Relaxed structures: amorphous Si76H24 at 2.285 g/cm³

A learned potential made each cell by melting and quenching, and DFT then relaxed it at 0 K.

A cell of the glass, at a fixed density (H28Si89), relaxed in r2SCAN+rVV10:
117
Lattice="12.2471 0 0 0 12.2471 0 0 0 12.2471" pbc="T T T"
H 10.49 11.304 0.005
Si 0.535 6.335 0.098
H 5.249 2.391 0.187
H 10.574 2.8 0.23
Si 5.003 6.376 0.198
H 7.278 0.129 0.368
Si 3.566 4.589 0.365
Si 10.481 5.953 0.383
H 2.682 2.1 0.516
H 7.182 4.222 0.781
Si 8.472 7.172 0.911
Si 9.694 10.626 1.076
H 4.385 3.743 1.272
H 8.979 3.388 1.588
Si 1.84 5.468 1.745
Si 2.935 9.477 1.732
Si 4.959 10.625 1.718
Si 0.765 0.129 1.868
Si 2.57 1.63 1.927
Si 11.334 9.24 1.944
Si 10.059 4.336 1.964
Si 3.409 7.238 2.109
H 5.903 1.255 2.228
H 8.316 1.051 2.294
Si 4.62 0.56 2.473
Si 5.907 5.961 2.521
H 7.347 2.908 2.603
Si 9.19 12.178 2.749
Si 1.024 10.268 2.814
Si 1.609 3.478 3.033
H 5.011 3.106 3.127
Si 11.297 0.876 3.24
Si 6.334 3.786 3.237
Si 7.544 7.441 3.196
Si 6.356 9.567 3.338
Si 11.507 3.172 3.404
Si 10.933 7.605 3.496
Si 9.388 5.902 3.617
Si 0.849 6.821 3.584
H 1.658 8.084 3.618
Si 4.2 6.307 4.024
H 2.737 11.632 4.179
Si 7.972 10.984 4.367
Si 3.042 4.377 4.619
Si 4.122 12.064 4.602
H 7.837 1.788 4.964
H 7.106 12.017 5.024
Si 10.365 4.334 5.098
Si 0.782 10.225 5.161
Si 12.133 0.184 5.302
Si 4.968 9.973 5.265
Si 6.534 4.181 5.519
Si 1.53 5.816 5.526
Si 11.119 8.806 5.479
Si 7.464 7.923 5.646
Si 5.766 6.365 5.716
Si 4.442 3.346 6.148
Si 2.857 9.504 6.188
Si 9.37 10.306 6.167
Si 3.609 1.245 6.322
Si 8.318 1.692 6.377
Si 10.191 0.209 6.567
Si 11.963 5.006 6.59
Si 1.306 1.337 6.71
Si 8.653 4.053 6.677
Si 2.553 7.326 6.897
Si 8.704 6.494 6.953
Si 10.935 7.036 7.044
Si 6.301 9.402 7.154
H 0.521 10.877 7.396
Si 4.484 6.383 7.627
Si 0.457 3.188 7.84
Si 6.699 1.31 8.091
H 11.502 9.79 8.069
Si 4.476 0.406 8.285
Si 4.158 4.221 8.267
Si 8.182 10.242 8.261
Si 3.3 10.613 8.281
Si 1.287 11.817 8.304
Si 11.773 8.44 8.622
Si 5.698 7.853 8.798
Si 10.301 0.465 8.862
Si 9.483 4.165 8.942
Si 7.701 6.809 9.011
Si 1.607 7.545 8.958
Si 5.973 3.203 9.327
Si 2.163 3.684 9.296
Si 8.11 0.048 9.417
Si 11.05 2.57 9.373
Si 10.954 5.733 9.912
Si 3.034 1.55 9.956
Si 7.555 4.745 10.043
Si 8.651 8.698 9.989
Si 3.003 9.043 10.022
Si 11.961 11.642 10.021
Si 1.051 5.603 10.165
H 11.744 10.212 10.352
Si 10.739 7.987 10.556
H 5.928 11.015 10.848
Si 4.94 8.199 10.945
H 5.693 0.586 10.955
H 1.885 0.898 11.103
Si 5.032 1.915 11.05
H 10.33 5.002 11.295
H 3.299 3.784 11.381
H 7.645 2.262 11.524
Si 8.097 0.842 11.604
Si 11.759 2.64 11.594
H 1.901 11.263 11.832
Si 0.449 0.558 11.863
Si 1.957 9.774 11.899
H 0.479 3.718 11.953
Si 5.938 10.012 11.953
H 9.497 0.929 12.083
Si 7.164 5.453 12.203
Si 0.014 8.575 12.213
Si 8.113 9.274 12.177

A cell of the glass, at a fixed density (H28Si89), relaxed in r2SCAN+rVV10:
117
Lattice="12.2471 0 0 0 12.2471 0 0 0 12.2471" pbc="T T T"
H 2.596 3.073 0.147
Si 7.574 7.934 0.069
H 5.724 10.043 0.086
H 5.318 0.301 0.328
Si 8.652 0.629 0.523
Si 11.638 2.875 0.519
Si 9.307 2.813 0.614
Si 2.528 10.404 0.823
Si 5.724 6.809 0.864
H 5.69 3.379 0.972
Si 10.869 9.485 1.023
H 7.887 10.77 1.15
H 9.767 12.102 1.12
Si 10.809 5.899 1.246
Si 4.752 10.113 1.21
H 2.016 0.751 1.271
H 7.51 0.636 1.474
Si 8.527 9.462 1.461
H 2.929 4.534 1.609
H 11.968 0.142 1.731
H 8.901 2.951 2.045
H 7.885 4.702 1.961
Si 4.275 8.062 2.097
Si 11.819 7.738 2.247
H 5.205 11.106 2.21
Si 1.956 7.449 2.282
H 2.841 2.646 2.399
Si 6.735 5.504 2.444
Si 11.845 11.057 2.397
Si 1.9 1.519 2.583
Si 12.004 2.294 2.701
H 5.093 2.704 2.724
H 6.322 0.437 2.839
Si 2.368 5.255 2.792
H 5.659 4.589 2.856
Si 1.737 10.477 3.142
Si 10.404 4.75 3.25
H 9.267 12.198 3.524
Si 0.399 4.323 3.629
Si 7.743 8.945 3.603
Si 10.049 2.561 4.024
Si 10.371 11.397 4.119
Si 4.941 3.03 4.17
Si 2.441 0.116 4.289
Si 6.374 0.09 4.286
Si 7.356 6.772 4.266
Si 4.488 8.414 4.346
Si 2.205 8.519 4.347
H 7.758 4.294 4.423
Si 10.997 7.869 4.503
Si 3.794 4.981 4.632
Si 6.029 10.091 4.599
Si 9.525 6.16 4.803
Si 8.188 1.413 5.042
Si 9.456 9.496 4.984
Si 4.41 1.015 5.06
Si 6.978 3.347 5.278
Si 5.407 6.468 5.562
Si 0.659 3.332 5.704
Si 1.045 1.042 5.911
Si 11.309 12.1 6.097
Si 1.568 7.219 6.158
Si 10.677 3.063 6.257
Si 2.212 4.922 6.321
H 3.112 10.82 6.333
Si 11.731 7.938 6.71
Si 10.149 5.221 6.796
Si 9.546 1.122 6.932
Si 6.285 9.731 6.88
Si 6.416 4.608 7.116
Si 8.6 9.439 7.181
Si 12.09 10.182 7.174
Si 4.269 1.254 7.324
Si 2.127 10.318 7.358
Si 5.089 7.743 7.466
Si 2.858 8.187 7.9
Si 2.021 1.16 8.005
H 9.188 10.537 8.024
Si 5.481 11.609 8.024
Si 8.342 5.353 8.179
Si 4.967 3.258 8.323
Si 11.714 6.187 8.449
Si 2.946 4.515 8.456
H 6.754 12.195 8.559
Si 8.659 7.669 8.727
Si 9.027 1.371 9.176
Si 1.796 6.418 9.185
Si 1.403 2.997 9.353
Si 2.029 11.546 9.388
Si 12.045 10.65 9.47
Si 9.282 3.694 9.607
Si 11.645 4.254 9.821
Si 5.237 7.126 9.752
H 12.072 1.406 9.856
H 6.537 9.819 9.864
Si 4.264 10.911 9.867
Si 10.981 0.402 10.03
Si 10.465 7.293 10.128
Si 7.041 8.45 10.174
Si 3.557 8.719 10.183
Si 4.934 2.248 10.424
H 8.409 10.874 10.369
Si 7.869 12.229 10.695
Si 5.573 0.135 11.107
Si 11.773 8.992 11.109
Si 2.696 2.225 11.171
Si 4.525 5.703 11.447
H 10.752 0.233 11.488
Si 8.161 4.262 11.534
Si 2.122 6.154 11.534
Si 1.96 0.034 11.738
Si 5.847 3.813 11.801
Si 1.809 8.517 11.764
H 0.484 0.041 11.894
H 12.174 1.798 11.918
Si 9.192 6.327 11.895
Si 0.105 4.928 11.993

A cell of the glass, at a fixed density (H28Si89), relaxed in r2SCAN+rVV10:
117
Lattice="12.2471 0 0 0 12.2471 0 0 0 12.2471" pbc="T T T"
H 1.965 7.873 0.046
Si 10.454 3.025 0.242
Si 7.515 4.967 0.16
Si 1.314 0.072 0.315
Si 2.567 2.026 0.285
H 10.452 6.192 0.489
Si 4.434 7.378 0.612
H 3.412 6.319 0.769
Si 1.697 4.131 0.86
Si 8.165 12.009 0.898
Si 6.705 1.569 1.216
Si 2.424 10.552 1.403
Si 9.777 1.214 1.593
Si 4.433 1.504 1.574
H 0.634 6.223 1.69
Si 4.53 11.477 1.693
Si 11.881 0.399 1.839
Si 11.821 4.06 1.775
H 2.616 4.804 1.813
Si 11.458 8.855 1.926
Si 7.767 8.417 1.969
H 2.299 7.759 2.428
Si 7.965 4.673 2.466
Si 0.862 7.383 2.591
Si 5.643 7.528 2.604
Si 7.949 10.626 2.727
H 4.497 4.226 2.909
Si 10.144 5.336 2.935
Si 9.781 7.624 2.95
Si 0.24 2.286 3.027
Si 7.421 2.563 3.227
Si 11.561 10.795 3.16
Si 4.225 2.849 3.416
Si 1.564 10.418 3.581
Si 5.809 10.921 3.563
Si 9.312 1.527 3.92
Si 6.653 5.908 3.911
H 1.916 4.479 3.996
H 3.751 5.999 4.036
Si 2.187 2.288 4.163
Si 9.591 10.654 4.393
Si 5.395 8.857 4.466
Si 2.214 0.054 4.699
Si 11.1 2.774 4.76
H 5.79 5.022 4.754
Si 2.617 5.501 4.849
H 11.434 0.199 4.903
Si 5.846 2.233 4.89
Si 0.827 6.939 4.869
Si 10 4.778 5.162
Si 9.417 8.488 5.159
Si 7.265 7.663 5.355
Si 1.628 9.025 5.443
Si 5.64 12.225 5.417
H 1.916 2.769 5.542
Si 0.28 0.122 5.925
Si 9.052 0.115 5.878
Si 3.792 8.454 6.074
H 3.846 6.962 6.167
Si 11.673 5.833 6.356
Si 3.597 0.027 6.504
Si 12.095 2.193 6.769
Si 8.57 3.818 6.758
Si 0.179 10.252 6.828
H 3.61 3.222 6.946
H 3.461 1.434 6.996
Si 6.376 2.997 6.997
Si 2.93 4.534 6.962
Si 7.173 11.564 7.04
Si 9.874 1.935 7.151
Si 10.395 9.177 7.243
Si 0.685 4.198 7.515
H 5.621 4.161 7.524
Si 7.1 7.211 7.628
H 3.624 5.418 7.933
H 5.733 6.657 7.883
Si 11.445 7.303 8.138
Si 4.559 9.162 8.135
Si 6.837 9.496 8.302
H 2.314 6.918 8.407
Si 6.366 1.028 8.456
Si 8.369 5.374 8.472
Si 3.335 11.06 8.458
Si 1.272 10.086 8.84
Si 1.291 7.794 9.037
H 10.335 12.196 8.964
H 4.243 8.122 9.16
Si 9.979 1.382 9.303
H 2.379 2.707 9.253
H 7.422 4.734 9.436
Si 9.877 10.089 9.456
H 5.185 4.56 9.613
Si 12.187 4.297 9.714
Si 10.272 5.893 9.666
Si 4.502 0.263 9.802
Si 7.886 1.349 10.14
H 5.902 6.516 10.095
Si 0.835 0.404 10.286
Si 3.252 2.127 10.321
H 2.812 5.377 10.339
Si 11.908 10.657 10.422
Si 11.613 2.245 10.647
H 2.771 9.087 10.643
Si 6.748 9.963 10.635
Si 9.665 8.071 10.672
Si 4.916 3.663 10.766
Si 8.406 11.455 10.901
Si 1.533 5.221 11.101
Si 0.948 7.406 11.301
Si 6.168 6.64 11.547
Si 6.95 2.876 11.587
Si 4.967 11.03 11.626
H 4.466 4.526 11.904
Si 9.72 5.201 11.87
Si 7.731 8.272 11.881
Si 11.481 8.827 11.871
Si 3.418 9.317 11.959

A cell of the glass, at a fixed density (H28Si89), relaxed in r2SCAN+rVV10:
117
Lattice="12.2471 0 0 0 12.2471 0 0 0 12.2471" pbc="T T T"
Si 9.724 6.963 0.177
Si 4.548 4.276 0.445
Si 1.185 6.503 0.405
Si 8.694 1.278 0.546
Si 3.136 9.961 0.613
Si 8.222 3.571 0.736
Si 3.507 6.364 0.688
H 2.647 1.456 0.791
Si 10.958 1.623 0.873
Si 12.224 4.667 1.075
Si 4.804 11.573 1.056
Si 10.333 8.951 1.22
Si 12.138 11.941 1.184
Si 9.982 5.005 1.351
Si 1.565 1.236 1.797
Si 0.208 8.138 1.831
Si 6.516 10.06 1.818
H 10.982 2.402 2.161
Si 4.941 3.172 2.519
Si 2.274 9.034 2.518
Si 8.731 10.132 2.514
Si 8.776 0.197 2.628
Si 0.938 3.346 2.658
Si 4.534 0.863 2.807
Si 7.103 3.958 2.751
Si 3.819 7.272 2.794
H 2.258 3.969 3.002
Si 5.924 8.224 3.102
H 10.032 0.778 3.199
Si 7.315 6.306 3.439
H 4.073 10.135 3.381
Si 11.876 11.354 3.401
Si 9.64 5.796 3.463
Si 11.525 7.148 3.7
H 10.842 10.31 3.737
Si 2.471 0.62 3.853
H 8.802 9.506 3.942
Si 1.702 10.638 4.035
Si 7.588 0.707 4.543
Si 5.046 9.898 4.518
Si 11.906 3.061 4.579
Si 3.276 5.961 4.618
Si 7.88 3.004 4.742
Si 4.223 3.833 4.655
Si 5.444 12.213 4.765
Si 11.655 0.8 4.971
Si 1.117 6.777 5.047
Si 10.241 8.59 5.034
Si 9.899 4.13 5.067
H 10.284 0.702 5.531
Si 2.825 2.211 5.637
Si 6.793 6.321 5.724
Si 1.476 9.019 5.674
H 6.645 9.405 5.788
H 9.384 10.692 5.819
H 11.425 11.114 5.774
Si 6.22 4.075 5.95
H 0.381 0.558 6.082
Si 4.581 6.965 6.27
Si 3.747 9.136 6.304
Si 8.375 11.706 6.29
Si 8.877 7.235 6.405
Si 0.964 3.477 6.452
Si 11.622 9.851 6.541
Si 4.412 0.876 6.784
H 5.564 1.812 7.001
Si 10.25 5.454 6.986
Si 0.384 5.745 6.953
H 2.265 11.436 6.993
H 9.911 2.232 7.078
Si 6.876 10.098 7.132
Si 9.172 1.095 7.686
Si 1.123 10.933 7.821
Si 8.376 8.648 8.143
Si 6.086 3.49 8.175
Si 4.756 9.99 8.194
Si 3.833 6.418 8.381
Si 0.241 2.653 8.46
Si 10.306 9.869 8.504
Si 1.59 6.922 8.562
H 4.726 3.247 8.741
H 6.558 0.478 8.892
Si 7.36 1.734 8.899
H 4.11 5.12 9.038
Si 4.128 12.073 8.984
Si 0.24 0.427 9.087
Si 9.542 5.163 9.174
Si 1.396 9.14 9.259
H 7.205 10.53 9.28
Si 10.245 12.081 9.258
Si 7.196 5.074 9.433
Si 7.084 7.371 9.579
Si 4.868 8.101 9.551
Si 10.703 3.299 9.845
H 9.765 2.149 9.968
Si 1.446 3.702 10.143
H 2.927 3.741 10.121
Si 2.243 0.431 10.217
Si 11.546 8.998 10.22
H 7.766 2.009 10.303
H 2.46 9.252 10.289
Si 10.832 6.738 10.413
Si 0.757 5.933 10.451
H 2.734 1.761 10.67
Si 7.124 10.71 10.763
Si 5.425 0.039 11.098
H 5.922 1.44 11.255
Si 9.115 11.806 11.266
H 2.339 11.824 11.405
Si 12.082 3.078 11.689
Si 6.678 4.764 11.72
H 3.806 3.339 11.811
Si 7.528 6.958 11.841
Si 4.279 8.262 11.766
Si 10.96 10.516 11.94
Si 6.474 8.921 12.134
H 1.892 10.378 12.172

A cell of the glass, at a fixed density (H30Si93), relaxed in r2SCAN+rVV10:
123
Lattice="12.4291 0 0 0 12.4291 0 0 0 12.4291" pbc="T T T"
Si 4.069 0.935 0.056
Si 3.956 6.381 0.187
Si 6.647 3.37 0.276
Si 8.828 6.342 0.283
Si 2.262 11.909 0.447
Si 2.197 9.539 0.645
Si 10.734 8.993 0.732
Si 4.455 9.655 0.999
Si 7.668 11.777 1.023
Si 12.376 1.831 1.053
Si 5.68 7.669 1.086
Si 0.543 5.546 1.3
Si 10.116 1.984 1.434
Si 11.54 10.993 1.422
Si 7.809 4.812 1.64
Si 6.782 1.485 1.688
Si 2.7 5.918 2.098
Si 9.476 7.732 2.15
Si 9.72 12.267 2.142
Si 4.591 1.123 2.334
Si 3.561 3.712 2.316
Si 1.395 0.601 2.367
H 7.601 2.11 2.783
Si 6.353 6.195 2.819
Si 1.571 9.027 2.807
Si 4.568 11.203 2.782
Si 9.452 3.68 2.855
Si 6.844 10.739 2.948
Si 11.531 4.709 2.999
H 4.687 8.396 3.236
Si 0.534 11.066 3.244
Si 3.377 7.736 3.482
Si 2.29 2.312 3.608
Si 8.325 9.094 3.683
Si 5.127 4.441 3.765
Si 10.662 6.67 3.788
H 6.26 3.491 3.974
H 7.074 6.8 3.963
H 7.33 11.643 4.02
Si 0.074 7.932 4.219
H 6.614 0.877 4.357
Si 0.248 3.211 4.4
Si 9.794 0.17 4.457
H 7.704 8.315 4.794
Si 3.338 11.239 4.842
H 9.721 6.557 4.935
Si 8.642 3.333 5.079
Si 12.004 10.008 5.089
Si 9.74 10.399 5.112
Si 7.803 1.195 5.17
Si 3.023 1.119 5.436
H 7.812 4.521 5.427
Si 11.525 1.456 5.491
H 5.939 2.182 5.487
Si 3.476 6.844 5.559
H 6.321 10.589 5.723
Si 1.223 6.622 5.75
Si 4.437 4.757 6.187
H 10.587 5.516 6.215
Si 1.414 10.8 6.248
Si 4.745 2.395 6.319
Si 0.763 4.43 6.327
Si 4.952 10.393 6.286
H 8.326 6.403 6.548
H 6.188 7.658 6.477
H 10.626 7.937 6.461
H 9.159 10.193 6.463
Si 1.021 0.619 6.628
H 7.548 0.732 6.571
Si 10.11 2.748 6.817
H 5.676 5.24 6.876
Si 4.829 8.111 6.924
Si 11.127 4.731 7.369
H 7.582 9.952 7.444
H 7.194 3.361 7.74
Si 2.607 4.252 7.735
Si 1.034 7.572 7.818
Si 11.201 8.079 7.83
H 10.992 11.207 7.773
H 9.371 2.004 7.876
Si 8.282 6.311 8.03
Si 2.007 9.621 8.156
Si 4.813 11.72 8.158
Si 4.969 1.594 8.47
H 7.496 7.465 8.546
H 4.407 4.286 8.822
Si 7.369 4.367 8.829
Si 10.818 10.114 8.781
H 6.345 11.455 8.792
H 7.785 0.708 8.907
Si 1.146 1.172 8.882
Si 10.359 6.283 8.939
Si 7.362 10.241 8.877
Si 4.763 7.329 9.142
H 10.892 0.654 9.172
Si 2.963 2.485 9.231
Si 1.739 5.842 9.204
H 0.013 2.036 9.259
H 11.651 3.641 9.529
Si 5.351 5.108 9.641
Si 3.422 10.73 9.676
Si 0.431 10.095 9.809
Si 6.82 1.327 9.864
H 0.55 5.249 9.881
Si 6.283 8.681 10.154
Si 9.147 10.824 10.197
Si 10.376 0.332 10.526
Si 1.526 11.975 10.49
Si 2.995 7.126 10.619
Si 7.871 3.177 10.757
Si 11.49 3.777 11.002
Si 10.584 5.911 11.212
Si 1.265 8.494 11.251
Si 5.051 10.316 11.274
Si 3.058 2.898 11.548
Si 9.806 2.297 11.574
Si 6.035 12.364 11.587
Si 4.788 4.409 11.813
Si 7.423 8.005 12.018
Si 12.136 12.412 12.081
Si 8.76 9.894 12.246
Si 12.088 7.255 12.323
Si 0.947 3.606 12.379

A cell of the glass, at a fixed density (H28Si90), relaxed in r2SCAN+rVV10:
118
Lattice="12.2923 0 0 0 12.2923 0 0 0 12.2923" pbc="T T T"
Si 11.256 6.581 0.111
Si 10.469 0.443 0.235
Si 9.756 4.794 0.215
Si 7.955 6.317 0.155
Si 3.134 5.428 0.491
H 5.195 7.609 0.648
Si 8.123 0.041 0.657
Si 2.21 8.743 0.696
Si 1.436 10.952 0.689
Si 4.52 8.932 0.794
Si 0.804 3.258 1.006
H 6.97 5.748 1.117
Si 10.809 8.677 1.095
Si 6.928 3.192 1.284
Si 8.464 8.322 1.267
Si 3.055 3.403 1.71
Si 4.366 1.375 1.773
Si 11.904 1.41 1.779
Si 0.243 5.396 1.917
Si 9.133 3.305 1.955
H 6.048 4.135 2.015
H 5.146 5.996 1.969
Si 2.097 6.813 2.017
Si 6.627 1.107 2.252
H 6.197 11.171 2.263
Si 1.282 0.003 2.541
H 8.454 10.995 2.478
Si 5.54 9.907 2.707
H 8.232 6.13 2.803
Si 12.004 8.912 3.054
Si 10.123 1.475 3.21
Si 7.067 8.229 3.151
Si 5.436 6.526 3.332
Si 8.928 4.989 3.462
Si 3.051 0.995 3.595
H 0.483 7.741 3.558
Si 9.284 11.534 3.605
Si 11.085 5.698 3.739
H 10.797 7.146 3.912
Si 3.23 7.09 3.98
Si 0.906 10.622 4.012
Si 2.725 3.247 4.07
H 5.879 5.328 4.093
H 7.801 8.353 4.438
Si 10.529 9.838 4.536
Si 6.423 0.924 4.593
Si 2.609 9.206 4.669
Si 4.603 10.241 4.796
H 2.639 6.121 4.947
Si 11.332 1.446 5.19
Si 4.309 0.146 5.298
Si 0.82 2.957 5.441
Si 7.96 4.665 5.508
Si 7.908 11.657 5.457
Si 4.348 3.776 5.703
Si 11.748 4.773 5.743
H 5.455 9.479 5.737
Si 11.761 11.476 5.702
Si 6.491 2.909 5.762
H 4.513 5.232 5.905
H 7.257 5.93 5.856
H 9.567 7.158 5.977
Si 9.972 8.553 6.362
H 6.947 8.466 6.522
H 4.61 7.132 6.684
Si 7.872 9.619 6.684
Si 2.012 8.943 6.835
Si 9.759 4.23 6.887
H 3.743 3.243 6.963
H 2.809 5.372 6.978
Si 10.171 1.956 7.108
Si 3.217 0.548 7.341
Si 12.127 8.197 7.379
Si 8.449 0.451 7.455
Si 1.538 2.17 7.547
Si 12.283 5.948 7.629
Si 4.017 8.051 7.701
H 7.836 6.675 7.837
Si 6.846 2.108 7.931
H 5.726 5.468 7.934
H 4.966 9.189 7.876
Si 1.955 10.964 7.895
Si 11.991 11.468 8.062
Si 2.114 5.477 8.286
Si 11.869 1.392 8.546
Si 7.864 10.785 8.643
Si 7.005 5.762 8.659
Si 10.347 5.388 8.844
Si 4.865 1.2 8.868
Si 2.11 3.464 9.372
Si 7.872 3.712 9.37
Si 3.303 6.937 9.583
Si 11.97 8.288 9.669
Si 5.957 11.57 9.669
H 9.248 0.792 9.813
H 4.07 9.821 9.768
Si 2.644 10.206 9.911
Si 11.14 10.376 9.963
Si 8.98 9.565 10.246
Si 9.955 7.279 10.274
Si 10.468 1.451 10.418
Si 4.272 3.114 10.377
Si 10.264 3.74 10.499
H 6.083 8.115 10.572
H 1.699 0.865 10.716
Si 6.488 6.672 10.695
Si 1.73 8.176 10.747
Si 4.504 5.491 10.928
Si 0.42 3.663 10.98
Si 6.743 0.823 11.243
Si 6.624 3.1 11.209
Si 2.552 12.048 11.262
H 3.712 2.573 11.656
Si 1.008 5.801 11.65
Si 5.583 10.413 11.695
Si 4.644 0.196 12.161
Si 7.835 10.123 12.239
Si 11.524 10.673 12.239
